Relaxed surfaces of SrNiO3 (P63/mmc)

Miller indices refer to the conventional cell with roughly a = 5.3 Å, c = 4.7 Å. A slab's termination, or an adsorbate's site, needn't be the most stable one. Unless it was free, the lattice is the bulk crystal's, which may come from another functional.

A (0001) slab (6 Ni, 18 O and 6 Sr atoms), relaxed in r2SCAN+U with the first 10 atoms held:
30
Lattice="5.3792 0 0 -2.6896 4.6585 0 0 0 28.4202" pbc="T T F"
O 0 1.435 12.435
Sr 2.69 1.553 12.435
O -1.446 3.941 12.435
O 1.446 3.941 12.435
Ni 0 0 13.618
O 1.243 0.718 14.802
O 4.136 0.718 14.802
Sr 0 3.106 14.802
O 2.69 3.223 14.802
Ni 0 0 15.986
O 0 1.472 7.788
Sr 2.69 1.553 7.807
O -1.415 3.923 7.788
O 1.415 3.923 7.788
Ni 0 0 8.837
Sr 0 3.106 9.935
O 1.251 0.722 10.083
O 4.128 0.722 10.083
O 2.69 3.214 10.083
Ni 0 0 11.223
Sr 2.69 1.553 16.894
O 0 1.441 17.177
O -1.441 3.938 17.177
O 1.441 3.938 17.177
Ni 0 0 18.384
Sr 0 3.106 19.122
O 1.264 0.73 19.6
O 4.115 0.73 19.6
O 2.69 3.199 19.6
Ni 0 0 20.674

A (10-10) slab (4 Ni, 12 O and 4 Sr atoms), relaxed in RPBE with the first 10 atoms held:
20
Lattice="4.8792 0 0 0 5.5088 0 0 0 23.3513" pbc="T T F"
O 1.22 0 6.573
Sr 1.22 2.754 6.752
O 3.659 1.303 7.335
O 3.659 4.206 7.335
Ni 2.448 0 8.013
Ni 4.871 0 8.013
O 1.22 1.262 8.769
O 1.22 4.247 8.769
O 3.659 0 9.498
Sr 3.659 2.754 9.631
Sr 1.22 0 11.181
O 1.22 2.754 11.357
O 3.659 1.489 12.096
O 3.659 4.019 12.096
Ni 0.008 2.754 12.845
Ni 2.431 2.754 12.845
O 1.22 1.453 13.519
O 1.22 4.056 13.519
Sr 3.659 0 14.103
O 3.659 2.754 14.284

A (10-10) slab with H added as an adsorbate (1 H, 8 Ni, 24 O and 8 Sr atoms, net moment 1 μB), relaxed in RPBE with the first 20 atoms held:
41
Lattice="4.8792 5.5088 0 -4.8792 5.5088 0 0 0 23.3513" pbc="T T F"
O -3.659 5.509 6.573
O 1.22 5.509 6.573
Sr 1.22 2.754 6.752
Sr 1.22 8.263 6.752
O -1.22 4.206 7.335
O 3.659 4.206 7.335
O -1.22 6.812 7.335
O 3.659 6.812 7.335
Ni -2.432 5.509 8.013
Ni -0.008 5.509 8.013
Ni 2.448 5.509 8.013
Ni 4.871 5.509 8.013
O -3.659 4.247 8.769
O 1.22 4.247 8.769
O -3.659 6.771 8.769
O 1.22 6.771 8.769
O -1.22 5.509 9.498
O 3.659 5.509 9.498
Sr -1.22 2.754 9.631
Sr -1.22 8.263 9.631
Sr 1.108 5.464 11.067
Sr -3.886 5.546 11.17
O 0.545 2.751 11.356
O 0.574 8.077 11.502
O 2.954 4.086 12.021
O -1.971 3.978 12.103
O -1.924 6.998 12.178
O 3.036 6.989 12.202
Ni 1.786 2.838 12.842
Ni -0.635 2.818 12.857
Ni -0.643 8.264 12.916
Ni 1.811 8.226 12.954
O 0.545 4.186 13.436
O 0.579 1.547 13.584
O 0.624 9.583 13.581
H 0.731 5.939 13.655
O 0.763 6.863 14.016
Sr 3.436 5.496 14.144
Sr -1.993 5.518 14.168
O -1.796 2.87 14.334
O -1.9 8.388 14.299

A (10-10) slab with H added as an adsorbate (1 H, 8 Ni, 24 O and 8 Sr atoms, net moment 1 μB), relaxed in RPBE with the first 20 atoms held:
41
Lattice="4.8792 5.5088 0 -4.8792 5.5088 0 0 0 23.3513" pbc="T T F"
O -3.659 5.509 6.573
O 1.22 5.509 6.573
Sr 1.22 2.754 6.752
Sr 1.22 8.263 6.752
O -1.22 4.206 7.335
O 3.659 4.206 7.335
O -1.22 6.812 7.335
O 3.659 6.812 7.335
Ni -2.432 5.509 8.013
Ni -0.008 5.509 8.013
Ni 2.448 5.509 8.013
Ni 4.871 5.509 8.013
O -3.659 4.247 8.769
O 1.22 4.247 8.769
O -3.659 6.771 8.769
O 1.22 6.771 8.769
O -1.22 5.509 9.498
O 3.659 5.509 9.498
Sr -1.22 2.754 9.631
Sr -1.22 8.263 9.631
Sr -3.788 5.476 11.104
Sr 1.033 5.544 11.194
O 0.567 8.22 11.355
O 0.595 2.597 11.489
O -1.942 4.077 12.014
O 2.952 3.978 12.071
O -1.867 6.988 12.176
O 3.01 6.995 12.165
Ni -0.617 8.283 12.838
Ni 1.8 8.308 12.844
Ni -0.632 2.794 12.884
Ni 1.831 2.758 12.932
O 0.547 9.63 13.433
O 0.622 4.074 13.572
O 0.576 7.024 13.56
O 0.823 1.392 14.064
Sr -1.518 5.487 14.106
Sr 3.293 5.488 14.107
O -1.87 2.866 14.298
O -1.782 8.381 14.326
H 0.813 1.973 14.847

A (10-10) slab (8 Ni, 24 O and 8 Sr atoms), relaxed in RPBE with the first 20 atoms held:
40
Lattice="4.8792 5.5088 0 -4.8792 5.5088 0 0 0 23.3513" pbc="T T F"
O -3.659 5.509 6.573
O 1.22 5.509 6.573
Sr 1.22 2.754 6.752
Sr 1.22 8.263 6.752
O -1.22 4.206 7.335
O 3.659 4.206 7.335
O -1.22 6.812 7.335
O 3.659 6.812 7.335
Ni -2.432 5.509 8.013
Ni -0.008 5.509 8.013
Ni 2.448 5.509 8.013
Ni 4.871 5.509 8.013
O -3.659 4.247 8.769
O 1.22 4.247 8.769
O -3.659 6.771 8.769
O 1.22 6.771 8.769
O -1.22 5.509 9.498
O 3.659 5.509 9.498
Sr -1.22 2.754 9.631
Sr -1.22 8.263 9.631
Sr -3.829 5.511 11.179
Sr 1.054 5.51 11.177
O 0.57 2.757 11.385
O 0.569 8.265 11.386
O -1.884 4.019 12.127
O 2.996 4.019 12.128
O -1.884 7.004 12.125
O 2.996 7.004 12.124
Ni -0.64 2.756 12.858
Ni 1.788 2.756 12.879
Ni -0.64 8.265 12.858
Ni 1.789 8.265 12.879
O 0.559 1.463 13.539
O 0.558 4.047 13.541
O 0.559 6.972 13.54
O 0.558 9.556 13.541
Sr -1.462 5.512 14.125
Sr 3.414 5.511 14.126
O -1.856 2.755 14.305
O -1.857 8.264 14.306

A (10-10) slab (10 Ni, 30 O and 10 Sr atoms), relaxed in r2SCAN+rVV10+U with the first 18 atoms held:
50
Lattice="4.7152 0 0 0 5.3496 0 0 0 37.02" pbc="T T F"
O 1.179 1.431 14.595
O 1.179 3.919 14.595
O 3.536 2.675 15.313
Sr 3.536 0 15.421
Sr 1.179 2.675 16.966
O 1.179 0 17.074
O 3.536 1.244 17.792
O 3.536 4.106 17.792
Ni 0 0 18.51
Ni 2.358 0 18.51
O 1.179 1.244 19.228
O 1.179 4.106 19.228
O 3.536 0 19.946
Sr 3.536 2.675 20.054
Sr 1.179 0 21.599
O 1.179 2.675 21.707
O 3.536 1.431 22.425
O 3.536 3.919 22.425
O 1.179 0 7.786
Sr 1.179 2.675 7.934
O 3.536 1.279 8.528
O 3.536 4.071 8.528
Ni 2.366 0 9.202
Ni 4.707 0 9.202
O 1.179 1.242 9.942
O 1.179 4.108 9.942
O 3.536 0 10.662
Sr 3.536 2.675 10.819
Sr 1.179 0 12.313
O 1.179 2.675 12.439
O 3.536 1.43 13.164
O 3.536 3.92 13.164
Ni 0 2.675 13.879
Ni 2.357 2.675 13.879
Ni 0 2.675 23.141
Ni 2.358 2.675 23.141
O 1.179 1.43 23.856
O 1.179 3.92 23.856
O 3.536 2.675 24.581
Sr 3.536 0 24.707
Sr 1.179 2.675 26.201
O 1.179 0 26.358
O 3.536 1.242 27.078
O 3.536 4.108 27.078
Ni 0.008 0 27.818
Ni 2.35 0 27.818
O 1.179 1.279 28.492
O 1.179 4.071 28.492
Sr 3.536 2.675 29.086
O 3.536 0 29.234
